Relaxed surfaces of TiCaCl6 (P312)

Miller indices refer to the conventional cell with roughly a = 6.7 Å, c = 5.8 Å. A slab's termination, or an adsorbate's site, needn't be the most stable one. Unless it was free, the lattice is the bulk crystal's, which may come from another functional.

A (0001) slab (3 Ca, 18 Cl and 3 Ti atoms), relaxed in r2SCAN+rVV10:
24
Lattice="6.5266 0 0 -3.2633 5.6522 0 0 0 29.4642" pbc="T T F"
Cl 4.625 0.003 7.509
Cl 0.953 1.646 7.509
Cl 4.212 4.004 7.509
Ti 0 0 8.895
Ca 0 3.768 8.88
Cl 1.91 0.006 10.268
Cl 5.567 1.651 10.268
Cl 2.313 3.996 10.268
Cl 4.619 0.008 13.353
Cl 0.96 1.648 13.353
Cl 4.21 3.997 13.353
Ti 0 0 14.732
Ca 0 3.768 14.732
Cl 1.907 0.008 16.111
Cl 5.567 1.648 16.111
Cl 2.316 3.997 16.111
Cl 4.617 0.006 19.197
Cl 0.96 1.651 19.197
Cl 4.213 3.996 19.197
Ti 0 0 20.569
Ca 0 3.768 20.584
Cl 1.902 0.003 21.955
Cl 5.574 1.646 21.955
Cl 2.315 4.004 21.955

A (11-22) slab (5 Ca, 30 Cl and 5 Ti atoms), relaxed in r2SCAN+rVV10 with the first 14 atoms held:
40
Lattice="8.7583 0 0 0 11.3045 0 0 0 27.0712" pbc="T T F"
Cl 3.979 5.662 11.606
Cl 3.693 1.652 11.862
Cl 3.68 9.642 11.874
Cl 6.541 3.99 13.021
Cl 6.529 7.304 13.033
Cl 6.242 0.01 13.289
Ti 3.895 0 13.536
Ca 3.895 3.768 13.536
Cl 1.547 0.01 13.782
Cl 1.248 3.99 14.05
Cl 1.261 7.304 14.038
Cl 4.097 1.652 15.209
Cl 4.109 9.642 15.198
Cl 3.81 5.662 15.465
Cl 8.307 10.173 7.195
Cl 8.609 2.094 8.165
Cl 2.444 11.175 8.598
Ti 0.295 11.251 8.955
Cl 5.685 4.26 9.487
Cl 6.352 0.208 9.609
Cl 6.023 7.447 9.656
Cl 0.183 9.33 10.383
Ca 7.283 2.537 10.602
Cl 8.446 5.317 10.839
Cl 0.566 1.101 11.116
Ti 6.262 5.816 11.221
Ca 6.417 9.511 11.34
Ca 1.373 9.511 15.731
Ti 1.528 5.816 15.85
Cl 7.223 1.101 15.956
Cl 8.102 5.317 16.232
Ca 0.507 2.537 16.469
Cl 7.606 9.33 16.689
Cl 1.766 7.447 17.416
Cl 1.437 0.208 17.462
Cl 2.104 4.26 17.585
Ti 7.494 11.251 18.116
Cl 5.345 11.175 18.473
Cl 7.938 2.094 18.906
Cl 8.241 10.173 19.877

A (0001) slab (4 Ca, 24 Cl and 4 Ti atoms), relaxed in r2SCAN+rVV10 with the first 10 atoms held:
32
Lattice="6.5266 0 0 -3.2633 5.6522 0 0 0 35.3046" pbc="T T F"
Ti 0 0 14.732
Ca 0 3.768 14.732
Cl 1.913 0.01 16.114
Cl 5.561 1.652 16.114
Cl 2.315 3.99 16.114
Cl 4.613 0.01 19.191
Cl 0.965 1.652 19.191
Cl 4.212 3.99 19.191
Ti 0 0 20.573
Ca 0 3.768 20.573
Cl 4.625 0.003 7.509
Cl 0.953 1.646 7.509
Cl 4.212 4.004 7.509
Ti 0 0 8.895
Ca 0 3.768 8.88
Cl 1.91 0.006 10.268
Cl 5.567 1.651 10.268
Cl 2.313 3.996 10.268
Cl 4.619 0.008 13.353
Cl 0.96 1.648 13.353
Cl 4.21 3.997 13.353
Cl 1.907 0.008 21.951
Cl 5.567 1.648 21.951
Cl 2.316 3.997 21.951
Cl 4.617 0.006 25.037
Cl 0.96 1.651 25.037
Cl 4.213 3.996 25.037
Ti 0 0 26.41
Ca 0 3.768 26.424
Cl 1.902 0.003 27.796
Cl 5.574 1.646 27.796
Cl 2.315 4.004 27.796
